Relaxed structures: Zr4CuC2N

One point defect at a time was put into Zr4CuC2N: Cu-on-N antisite; Cu vacancy; Zr vacancy (3-fold site). The perfect cell has 32 atoms. Its lattice was held, and the atoms relaxed.

Zr4CuC2N (R-3m), relaxed in r2SCAN+D3(BJ)-ATM:
{"group": "R-3m", "cell": {"a": 3.31, "c": 35.622}, "sites": [["C", "6c", 0, 0, 0.242], ["Cu", "3a", 0, 0, 0], ["N", "3b", 0, 0, 0.5], ["Zr", "6c", 0, 0, 0.129], ["Zr", "6c", 0, 0, 0.389]]}

A neutral Cu-on-N antisite in Zr4CuC2N (R-3m), 32-atom cell, relaxed in r2SCAN:
{"group": "R-3m", "cell": {"a": 6.635, "c": 35.748}, "sites": [["C", "6c", 0, 0, 0.2442], ["C", "18h", 0.0027, 0.5014, 0.7567], ["Cu", "3a", 0, 0, 0], ["Cu", "3b", 0, 0, 0.5], ["Cu", "9e", 0, 0.5, 0], ["N", "9d", 0, 0.5, 0.5], ["Zr", "6c", 0, 0, 0.1295], ["Zr", "6c", 0, 0, 0.3901], ["Zr", "18h", 0.0047, 0.5024, 0.6121], ["Zr", "18h", 0.0185, 0.5093, 0.873]]}

A neutral Cu-on-N antisite in Zr4CuC2N (R-3m), 32-atom cell, relaxed in PBEsol:
{"group": "R-3m", "cell": {"a": 6.596, "c": 35.299}, "sites": [["C", "6c", 0, 0, 0.2448], ["C", "18h", 0.0023, 0.5011, 0.7565], ["Cu", "3a", 0, 0, 0], ["Cu", "3b", 0, 0, 0.5], ["Cu", "9e", 0, 0.5, 0], ["N", "9d", 0, 0.5, 0.5], ["Zr", "6c", 0, 0, 0.1298], ["Zr", "6c", 0, 0, 0.3901], ["Zr", "18h", 0.0046, 0.5023, 0.6121], ["Zr", "18h", 0.02, 0.51, 0.8731]]}

A neutral Cu-on-N antisite in Zr4CuC2N (R-3m), 32-atom cell, relaxed in r2SCAN+D3(BJ)-ATM:
{"group": "R-3m", "cell": {"a": 6.62, "c": 35.622}, "sites": [["C", "6c", 0, 0, 0.2443], ["C", "18h", 0.0027, 0.5013, 0.7566], ["Cu", "3a", 0, 0, 0], ["Cu", "3b", 0, 0, 0.5], ["Cu", "9e", 0, 0.5, 0], ["N", "9d", 0, 0.5, 0.5], ["Zr", "6c", 0, 0, 0.1295], ["Zr", "6c", 0, 0, 0.3899], ["Zr", "18h", 0.0047, 0.5023, 0.6123], ["Zr", "18h", 0.0185, 0.5092, 0.8731]]}

A neutral Cu vacancy in Zr4CuC2N (R-3m), 32-atom cell, relaxed in r2SCAN:
{"group": "R-3m", "cell": {"a": 6.635, "c": 35.748}, "sites": [["C", "6c", 0, 0, 0.2428], ["C", "18h", 0.0006, 0.5003, 0.7575], ["Cu", "9e", 0, 0.5, 0], ["N", "3b", 0, 0, 0.5], ["N", "9d", 0, 0.5, 0.5], ["Zr", "6c", 0, 0, 0.1283], ["Zr", "6c", 0, 0, 0.3886], ["Zr", "18h", 0.0002, 0.5001, 0.8714], ["Zr", "18h", 0.0004, 0.5002, 0.6116]]}

A neutral Cu vacancy in Zr4CuC2N (R-3m), 32-atom cell, relaxed in PBEsol:
{"group": "R-3m", "cell": {"a": 6.596, "c": 35.299}, "sites": [["C", "6c", 0, 0, 0.2432], ["C", "18h", 0.0009, 0.5005, 0.7571], ["Cu", "9e", 0, 0.5, 0], ["N", "3b", 0, 0, 0.5], ["N", "9d", 0, 0.5, 0.5], ["Zr", "6c", 0, 0, 0.1288], ["Zr", "6c", 0, 0, 0.3888], ["Zr", "18h", 0.0001, 0.5, 0.871], ["Zr", "18h", 0.0004, 0.5002, 0.6115]]}

A neutral Cu vacancy in Zr4CuC2N (R-3m), 32-atom cell, relaxed in r2SCAN+D3(BJ)-ATM:
{"group": "R-3m", "cell": {"a": 6.62, "c": 35.622}, "sites": [["C", "6c", 0, 0, 0.243], ["C", "18h", 0.0007, 0.5003, 0.7574], ["Cu", "9e", 0, 0.5, 0], ["N", "3b", 0, 0, 0.5], ["N", "9d", 0, 0.5, 0.5], ["Zr", "6c", 0, 0, 0.1283], ["Zr", "6c", 0, 0, 0.3884], ["Zr", "18h", 0.0003, 0.5001, 0.8714], ["Zr", "18h", 0.0008, 0.5004, 0.6118]]}

A neutral Zr vacancy (3-fold site) in Zr4CuC2N (R-3m), 32-atom cell, relaxed in r2SCAN:
{"group": "R3m", "cell": {"a": 6.635, "c": 35.748}, "sites": [["C", "3a", 0, 0, 0.2414], ["C", "3a", 0, 0, 0.7554], ["C", "9b", 0.0018, 0.5009, 0.2426], ["C", "9b", 0.0143, 0.5072, 0.7581], ["Cu", "3a", 0, 0, 0.9998], ["Cu", "9b", 0.0855, 0.5428, 0.003], ["N", "3a", 0, 0, 0.4988], ["N", "9b", 0.0008, 0.5004, 0.4993], ["Zr", "3a", 0, 0, 0.1305], ["Zr", "3a", 0, 0, 0.6139], ["Zr", "3a", 0, 0, 0.8706], ["Zr", "9b", 0.0055, 0.5028, 0.1275], ["Zr", "9b", 0.1673, 0.3347, 0.9432], ["Zr", "9b", 0.1682, 0.3364, 0.2041], ["Zr", "9b", 0.171, 0.342, 0.7223]]}

A neutral Zr vacancy (3-fold site) in Zr4CuC2N (R-3m), 32-atom cell, relaxed in PBEsol:
{"group": "R3m", "cell": {"a": 6.596, "c": 35.299}, "sites": [["C", "3a", 0, 0, 0.2446], ["C", "3a", 0, 0, 0.7582], ["C", "9b", 0.1679, 0.3357, 0.0904], ["C", "9b", 0.1732, 0.3465, 0.5758], ["Cu", "3a", 0, 0, 0.0004], ["Cu", "9b", 0.2089, 0.4178, 0.3299], ["N", "3a", 0, 0, 0.5012], ["N", "9b", 0.1669, 0.3338, 0.8341], ["Zr", "3a", 0, 0, 0.1297], ["Zr", "3a", 0, 0, 0.3861], ["Zr", "3a", 0, 0, 0.8694], ["Zr", "9b", 0.0011, 0.5006, 0.3903], ["Zr", "9b", 0.0033, 0.5017, 0.1297], ["Zr", "9b", 0.0069, 0.5034, 0.6111], ["Zr", "9b", 0.1692, 0.3384, 0.2053]]}

A neutral Zr vacancy (3-fold site) in Zr4CuC2N (R-3m), 32-atom cell, relaxed in r2SCAN+D3(BJ)-ATM:
{"group": "R3m", "cell": {"a": 6.62, "c": 35.622}, "sites": [["C", "3a", 0, 0, 0.2415], ["C", "3a", 0, 0, 0.7553], ["C", "9b", 0.002, 0.501, 0.2428], ["C", "9b", 0.0139, 0.5069, 0.7578], ["Cu", "3a", 0, 0, 0.9997], ["Cu", "9b", 0.0856, 0.5428, 0.0032], ["N", "3a", 0, 0, 0.4988], ["N", "9b", 0.0009, 0.5004, 0.4993], ["Zr", "3a", 0, 0, 0.1303], ["Zr", "3a", 0, 0, 0.6143], ["Zr", "3a", 0, 0, 0.8707], ["Zr", "9b", 0.0055, 0.5027, 0.1274], ["Zr", "9b", 0.1673, 0.3346, 0.9434], ["Zr", "9b", 0.1682, 0.3364, 0.2041], ["Zr", "9b", 0.1708, 0.3415, 0.722]]}
